Relaxed surfaces of HfTi2N3 (Immm)

Miller indices refer to the conventional cell with roughly a = 3.1 Å, b = 9.2 Å, c = 4.3 Å. A slab's termination, or an adsorbate's site, needn't be the most stable one. Unless it was free, the lattice is the bulk crystal's, which may come from another functional.

A (130) slab (4 Hf, 12 N and 8 Ti atoms), relaxed in r2SCAN:
24
Lattice="4.3465 0 0 -2.1732 6.5255 0 0 0 21.5835" pbc="T T F"
N 2.173 0.035 7.526
N 0 2.15 7.499
N 2.173 4.359 7.472
Hf 0 4.377 7.573
Ti 0 0.036 7.696
Ti 2.173 2.115 7.691
Hf 0 2.185 9.749
N 2.173 2.18 9.684
N 0 4.38 9.652
N 2.173 6.503 9.661
Ti 2.173 4.376 9.756
Ti 0 6.505 9.754
Ti 2.173 2.196 11.829
Ti 0 4.325 11.828
Hf 2.173 6.516 11.835
N 0 2.199 11.923
N 2.173 4.321 11.932
N 0 6.522 11.899
Ti 2.173 0.061 13.892
Ti 0 2.139 13.887
Hf 2.173 4.324 14.01
N 0 0.025 14.084
N 2.173 2.141 14.058
N 0 4.342 14.111

A (130) slab with H added as an adsorbate (1 H, 8 Hf, 24 N and 16 Ti atoms), relaxed in r2SCAN with the first 24 atoms held:
49
Lattice="2.1732 6.5255 0 -8.693 0 0 0 0 21.5835" pbc="T T F"
N -4.346 2.15 6.249
N 0 2.15 6.249
N -6.52 4.359 6.222
N -2.173 4.359 6.222
N -6.52 0.035 6.276
N -2.173 0.035 6.276
Hf -4.346 4.377 6.323
Hf 0 4.377 6.323
Ti -4.346 0.036 6.446
Ti 0 0.036 6.446
Ti -6.52 2.115 6.441
Ti -2.173 2.115 6.441
N -6.52 2.18 8.434
N -2.173 2.18 8.434
N -4.346 4.38 8.402
N 0 4.38 8.402
N -6.52 6.503 8.411
N -2.173 6.503 8.411
Hf -4.346 2.185 8.499
Hf 0 2.185 8.499
Ti -6.52 4.376 8.506
Ti -2.173 4.376 8.506
Ti -4.346 6.505 8.504
Ti 0 6.505 8.504
Ti -6.513 2.208 10.571
Ti -2.18 2.266 10.595
Ti -4.271 4.325 10.586
Ti -0.076 4.318 10.589
Hf -6.525 6.506 10.579
Hf -2.17 6.474 10.599
N -6.521 0.002 10.661
N -2.173 0.004 10.663
N -4.346 2.189 10.681
N 0 2.192 10.679
N -6.52 4.32 10.681
N -2.173 4.326 10.684
Ti -6.534 0.064 12.644
Ti -2.16 0.063 12.645
Ti -4.366 2.145 12.637
Ti 0.021 2.146 12.636
N -4.339 0.036 12.819
N -0.007 0.025 12.83
N -6.517 2.147 12.808
N -2.177 2.144 12.777
Hf -6.52 4.325 12.753
N -4.342 4.342 12.795
N -0.005 4.346 12.794
Hf -2.173 4.336 13.077
H -2.174 4.316 14.961

A (130) slab with H added as an adsorbate (1 H, 8 Hf, 24 N and 16 Ti atoms), relaxed in r2SCAN with the first 24 atoms held:
49
Lattice="2.1732 6.5255 0 -8.693 0 0 0 0 21.5835" pbc="T T F"
N -4.346 2.15 6.249
N 0 2.15 6.249
N -6.52 4.359 6.222
N -2.173 4.359 6.222
N -6.52 0.035 6.276
N -2.173 0.035 6.276
Hf -4.346 4.377 6.323
Hf 0 4.377 6.323
Ti -4.346 0.036 6.446
Ti 0 0.036 6.446
Ti -6.52 2.115 6.441
Ti -2.173 2.115 6.441
N -6.52 2.18 8.434
N -2.173 2.18 8.434
N -4.346 4.38 8.402
N 0 4.38 8.402
N -6.52 6.503 8.411
N -2.173 6.503 8.411
Hf -4.346 2.185 8.499
Hf 0 2.185 8.499
Ti -6.52 4.376 8.506
Ti -2.173 4.376 8.506
Ti -4.346 6.505 8.504
Ti 0 6.505 8.504
Ti -6.521 2.197 10.578
Ti -2.173 2.172 10.587
Ti -4.34 4.327 10.577
Ti -0.005 4.343 10.575
Hf -2.145 6.516 10.587
Hf 2.146 6.51 10.584
N -4.345 2.199 10.684
N -0.002 2.2 10.684
N -6.519 4.32 10.69
N -2.172 4.316 10.69
N -4.346 6.522 10.659
N 0.001 6.52 10.652
Ti -6.519 0.055 12.632
Ti -4.36 2.146 12.646
Ti 0.015 2.135 12.638
N -8.678 0.025 12.81
N -4.36 0.032 12.81
N -6.521 2.142 12.809
N -2.172 2.151 12.791
Hf -6.524 4.329 12.772
Hf -2.167 4.328 12.771
N 0 4.311 12.798
Ti -2.174 0.087 12.874
N -4.346 4.349 12.855
H -0.002 6.503 14.635
